Relaxed structures: P4/mmm Ca3BN3(110) on R-3 ZnSnF6(01-12)

2 cells of Ca3BN3(110) on 3 of ZnSnF6(01-12), with [1-10] along [2-1-10]; the film is strained by +1.6% and −0.2% in the plane and −0.1% along its normal. The learned potential PET-MAD placed the film on the substrate, for up to three pairs of terminations. DFT then relaxed up to 6 Å on each side of the interface, with the rest of the substrate held and the rest of the film rigid, and the same atoms of each slab alone.

The interface (18 B, 54 Ca, 90 F, 54 N, 15 Sn and 15 Zn atoms), relaxed in r2SCAN+rVV10:
246
Lattice="5 0 0 0 16.4543 0 0 0 53.76" pbc="T T F"
F 3.209 4.758 6.595
F 3.209 10.243 6.595
F 3.209 15.728 6.595
F 1.49 2.898 7.847
F 1.49 8.383 7.847
F 1.49 13.868 7.847
F 0.847 0.159 7.904
F 0.847 5.644 7.904
F 0.847 11.129 7.904
Sn 2.477 4.571 8.338
Sn 2.477 10.056 8.338
Sn 2.477 15.54 8.338
Zn 0.012 1.805 8.539
Zn 0.012 7.29 8.539
Zn 0.012 12.774 8.539
F 3.369 0.788 8.933
F 4.037 3.456 8.92
F 3.369 6.272 8.933
F 4.037 8.941 8.92
F 3.369 11.757 8.933
F 4.037 14.426 8.92
F 1.826 4.374 10.212
F 1.826 9.859 10.212
F 1.826 15.344 10.212
F 0.788 1.616 10.354
F 0.788 7.101 10.354
F 0.788 12.585 10.354
F 3.407 2.421 11.593
F 4.126 5.192 11.588
F 3.407 7.906 11.593
F 4.126 10.677 11.588
F 3.407 13.39 11.593
F 4.126 16.162 11.588
Sn 0 1.39 12.144
Zn 2.5 4.132 12.144
Sn 0 6.875 12.144
Zn 2.5 9.617 12.144
Sn 0 12.359 12.144
Zn 2.5 15.102 12.144
F 1.609 0.372 12.685
F 0.87 3.082 12.691
F 1.609 5.856 12.685
F 0.87 8.567 12.691
F 1.609 11.341 12.685
F 0.87 14.052 12.691
F 4.261 1.165 13.966
F 3.239 3.894 14.003
F 4.261 6.649 13.966
F 3.239 9.379 14.003
F 4.261 12.134 13.966
F 3.239 14.864 14.003
F 1.63 1.977 15.279
F 0.891 4.687 15.284
F 1.63 7.462 15.279
F 0.891 10.172 15.284
F 1.63 12.946 15.279
F 0.891 15.657 15.284
Zn 0 0.927 15.826
Sn 2.5 3.669 15.826
Zn 0 6.411 15.826
Sn 2.5 9.154 15.826
Zn 0 11.896 15.826
Sn 2.5 14.638 15.826
F 4.109 2.651 16.367
F 3.37 5.361 16.373
F 4.109 8.136 16.367
F 3.37 10.846 16.373
F 4.109 13.62 16.367
F 3.37 16.331 16.373
F 1.761 3.444 17.648
F 1.761 8.928 17.648
F 1.761 14.413 17.648
F 0.739 0.689 17.685
F 0.739 6.173 17.685
F 0.739 11.658 17.685
F 3.391 1.481 18.966
F 4.13 4.256 18.96
F 3.391 6.966 18.966
F 4.13 9.741 18.96
F 3.391 12.451 18.966
F 4.13 15.226 18.96
Sn 0.003 0.461 19.492
Zn 2.508 3.199 19.542
Sn 0.003 5.945 19.494
Zn 2.507 8.686 19.514
Sn 0.004 11.434 19.479
Zn 2.506 14.172 19.516
F 1.592 10.394 20.044
F 0.889 2.123 20.11
F 1.575 4.893 20.105
F 0.906 7.599 20.099
F 0.883 13.11 20.066
F 1.578 15.87 20.099
F 4.233 0.239 21.324
F 4.233 5.703 21.327
F 4.2 11.208 21.27
F 3.307 8.364 21.39
F 3.278 13.993 21.415
F 3.163 2.962 21.508
F 1.014 9.26 22.529
F 1.744 11.928 22.487
F 1.631 6.504 22.899
F 1.024 14.712 22.913
F 1.666 0.949 23.012
Zn 0.108 10.929 22.991
F 0.935 3.767 23.083
Zn 4.945 5.477 23.129
Zn 4.962 16.362 23.103
Sn 2.584 8.235 23.226
Sn 2.624 13.565 23.237
Sn 2.594 2.685 23.403
F 3.615 9.876 23.749
F 4.29 12.567 23.706
F 4.192 1.563 23.861
F 4.097 7.11 23.947
F 3.489 4.402 23.981
F 3.575 15.193 23.988
F 1.675 8.509 24.934
F 1.851 12.86 24.895
F 2.082 2.494 25.356
Ca 2.132 0.692 27.041
Ca 2.148 4.269 27.043
Ca 2.116 8.817 27.12
Ca 2.113 12.598 27.113
N 4.632 1.101 27.234
B 4.639 2.455 27.184
N 4.644 3.806 27.25
Ca 4.63 6.589 27.199
B 4.603 10.689 27.218
Ca 4.621 14.87 27.205
N 2.138 6.528 27.307
N 4.595 9.334 27.276
N 4.606 12.042 27.276
N 2.119 14.885 27.302
Ca 4.628 0.682 29.612
Ca 4.634 4.287 29.61
Ca 4.619 8.901 29.633
Ca 4.621 12.522 29.628
N 2.128 1.139 29.674
B 2.131 2.487 29.67
N 2.136 3.836 29.682
Ca 2.128 6.562 29.654
N 4.628 6.593 29.663
N 2.116 9.366 29.69
B 2.119 10.715 29.677
N 2.12 12.065 29.692
N 4.623 14.831 29.664
Ca 2.124 14.853 29.653
Ca 2.124 0.643 32.133
N 4.621 1.14 32.133
B 4.625 2.486 32.135
N 4.629 3.831 32.137
Ca 2.127 4.327 32.137
N 2.126 6.599 32.135
Ca 4.625 6.599 32.135
Ca 2.124 8.87 32.133
N 4.621 9.367 32.133
B 4.625 10.713 32.135
N 4.629 12.058 32.137
Ca 2.127 12.554 32.137
N 2.126 14.826 32.135
Ca 4.625 14.826 32.135
Ca 4.624 0.643 34.636
N 2.121 1.14 34.636
B 2.125 2.486 34.638
N 2.129 3.831 34.64
Ca 4.627 4.327 34.64
Ca 2.126 6.599 34.638
N 4.626 6.599 34.638
Ca 4.624 8.87 34.636
N 2.121 9.367 34.636
B 2.125 10.713 34.638
N 2.129 12.058 34.64
Ca 4.627 12.554 34.64
Ca 2.126 14.826 34.638
N 4.626 14.826 34.638
Ca 2.124 0.643 37.139
N 4.621 1.14 37.139
B 4.625 2.486 37.141
N 4.629 3.831 37.143
Ca 2.127 4.327 37.143
N 2.126 6.599 37.141
Ca 4.625 6.599 37.141
Ca 2.124 8.87 37.139
N 4.621 9.367 37.139
B 4.625 10.713 37.141
N 4.629 12.058 37.143
Ca 2.127 12.554 37.143
N 2.126 14.826 37.141
Ca 4.625 14.826 37.141
Ca 4.624 0.643 39.642
N 2.121 1.14 39.642
B 2.125 2.486 39.644
N 2.129 3.831 39.646
Ca 4.627 4.327 39.646
Ca 2.126 6.599 39.644
N 4.626 6.599 39.644
Ca 4.624 8.87 39.642
N 2.121 9.367 39.642
B 2.125 10.713 39.644
N 2.129 12.058 39.646
Ca 4.627 12.554 39.646
Ca 2.126 14.826 39.644
N 4.626 14.826 39.644
Ca 2.124 0.643 42.145
N 4.621 1.14 42.145
B 4.625 2.486 42.147
N 4.629 3.831 42.149
Ca 2.127 4.327 42.149
N 2.126 6.599 42.147
Ca 4.625 6.599 42.147
Ca 2.124 8.87 42.145
N 4.621 9.367 42.145
B 4.625 10.713 42.147
N 4.629 12.058 42.149
Ca 2.127 12.554 42.149
N 2.126 14.826 42.147
Ca 4.625 14.826 42.147
Ca 4.625 0.673 44.647
N 2.121 1.141 44.637
B 2.126 2.488 44.645
N 2.129 3.835 44.637
Ca 4.628 4.297 44.648
Ca 2.126 6.597 44.604
N 4.626 6.598 44.637
Ca 4.625 8.9 44.647
N 2.121 9.368 44.637
B 2.126 10.715 44.645
N 2.129 12.062 44.637
Ca 4.628 12.524 44.648
Ca 2.126 14.824 44.604
N 4.626 14.826 44.637
N 2.122 6.596 47.044
Ca 4.628 6.601 47.016
N 2.122 14.823 47.044
Ca 4.628 14.828 47.016
Ca 2.127 0.591 47.149
N 4.619 1.124 47.093
B 4.625 2.478 47.141
N 4.629 3.831 47.089
Ca 2.127 8.819 47.149
N 4.619 9.351 47.093
B 4.625 10.705 47.141
N 4.629 12.058 47.089
Ca 2.128 4.378 47.151
Ca 2.128 12.605 47.151

The strained slab of P4/mmm Ca3BN3(110) alone (18 B, 54 Ca and 54 N atoms), relaxed in r2SCAN+rVV10:
126
Lattice="5 0 0 0 16.4543 0 0 0 33.6" pbc="T T F"
Ca 2.136 0.582 6.798
B 4.636 2.461 6.817
Ca 2.137 4.36 6.803
Ca 2.136 8.809 6.799
B 4.636 10.688 6.818
Ca 2.137 12.587 6.804
N 4.635 1.106 6.858
N 4.638 3.815 6.869
N 2.136 6.584 6.898
Ca 4.637 6.596 6.922
N 4.635 9.333 6.859
N 4.638 12.042 6.869
N 2.136 14.812 6.898
Ca 4.637 14.822 6.922
Ca 4.635 0.66 9.297
N 2.135 1.131 9.296
B 2.136 2.48 9.293
N 2.138 3.83 9.303
Ca 4.638 4.295 9.299
Ca 2.136 6.587 9.337
N 4.636 6.591 9.291
Ca 4.635 8.887 9.297
N 2.135 9.358 9.296
B 2.136 10.707 9.293
N 2.138 12.057 9.303
Ca 4.637 12.522 9.299
Ca 2.136 14.816 9.337
N 4.636 14.819 9.291
Ca 2.135 0.638 11.793
N 4.632 1.135 11.793
B 4.636 2.48 11.795
N 4.64 3.826 11.797
Ca 2.138 4.322 11.797
N 2.136 6.594 11.795
Ca 4.636 6.593 11.795
Ca 2.135 8.865 11.793
N 4.632 9.362 11.793
B 4.636 10.708 11.795
N 4.64 12.053 11.797
Ca 2.138 12.549 11.797
N 2.136 14.821 11.795
Ca 4.636 14.82 11.795
Ca 4.635 0.638 14.296
N 2.132 1.135 14.296
B 2.136 2.48 14.298
N 2.14 3.826 14.3
Ca 4.638 4.322 14.3
Ca 2.136 6.593 14.298
N 4.637 6.594 14.298
Ca 4.635 8.865 14.296
N 2.132 9.362 14.296
B 2.136 10.708 14.298
N 2.14 12.053 14.3
Ca 4.638 12.549 14.3
Ca 2.136 14.82 14.298
N 4.637 14.821 14.298
Ca 2.135 0.638 16.799
N 4.632 1.135 16.799
B 4.636 2.48 16.801
N 4.64 3.826 16.803
Ca 2.138 4.322 16.803
N 2.136 6.594 16.801
Ca 4.636 6.593 16.801
Ca 2.135 8.865 16.799
N 4.632 9.362 16.799
B 4.636 10.708 16.801
N 4.64 12.053 16.803
Ca 2.138 12.549 16.803
N 2.136 14.821 16.801
Ca 4.636 14.82 16.801
Ca 4.635 0.638 19.302
N 2.132 1.135 19.302
B 2.136 2.48 19.304
N 2.14 3.826 19.306
Ca 4.638 4.322 19.306
Ca 2.136 6.593 19.304
N 4.637 6.594 19.304
Ca 4.635 8.865 19.302
N 2.132 9.362 19.302
B 2.136 10.708 19.304
N 2.14 12.053 19.306
Ca 4.638 12.549 19.306
Ca 2.136 14.82 19.304
N 4.637 14.821 19.304
Ca 2.135 0.638 21.805
N 4.632 1.135 21.805
B 4.636 2.48 21.807
N 4.64 3.826 21.809
Ca 2.138 4.322 21.809
N 2.136 6.594 21.808
Ca 4.636 6.593 21.807
Ca 2.135 8.865 21.805
N 4.632 9.362 21.805
B 4.636 10.708 21.807
N 4.64 12.053 21.809
Ca 2.138 12.549 21.809
N 2.136 14.821 21.808
Ca 4.636 14.82 21.807
Ca 4.636 0.668 24.307
N 2.132 1.136 24.297
B 2.137 2.483 24.305
N 2.14 3.83 24.297
Ca 4.639 4.292 24.308
Ca 2.137 6.592 24.264
N 4.637 6.593 24.297
Ca 4.636 8.895 24.307
N 2.132 9.363 24.297
B 2.137 10.71 24.305
N 2.14 12.057 24.297
Ca 4.639 12.519 24.308
Ca 2.137 14.819 24.264
N 4.637 14.82 24.297
N 4.64 3.826 26.748
N 2.133 6.59 26.704
Ca 4.639 6.595 26.676
N 4.64 12.053 26.748
N 2.133 14.818 26.704
Ca 4.639 14.823 26.676
Ca 2.138 0.586 26.809
N 4.63 1.119 26.753
B 4.636 2.473 26.801
Ca 2.139 4.372 26.811
Ca 2.138 8.813 26.809
N 4.63 9.346 26.753
B 4.636 10.7 26.801
Ca 2.139 12.6 26.811
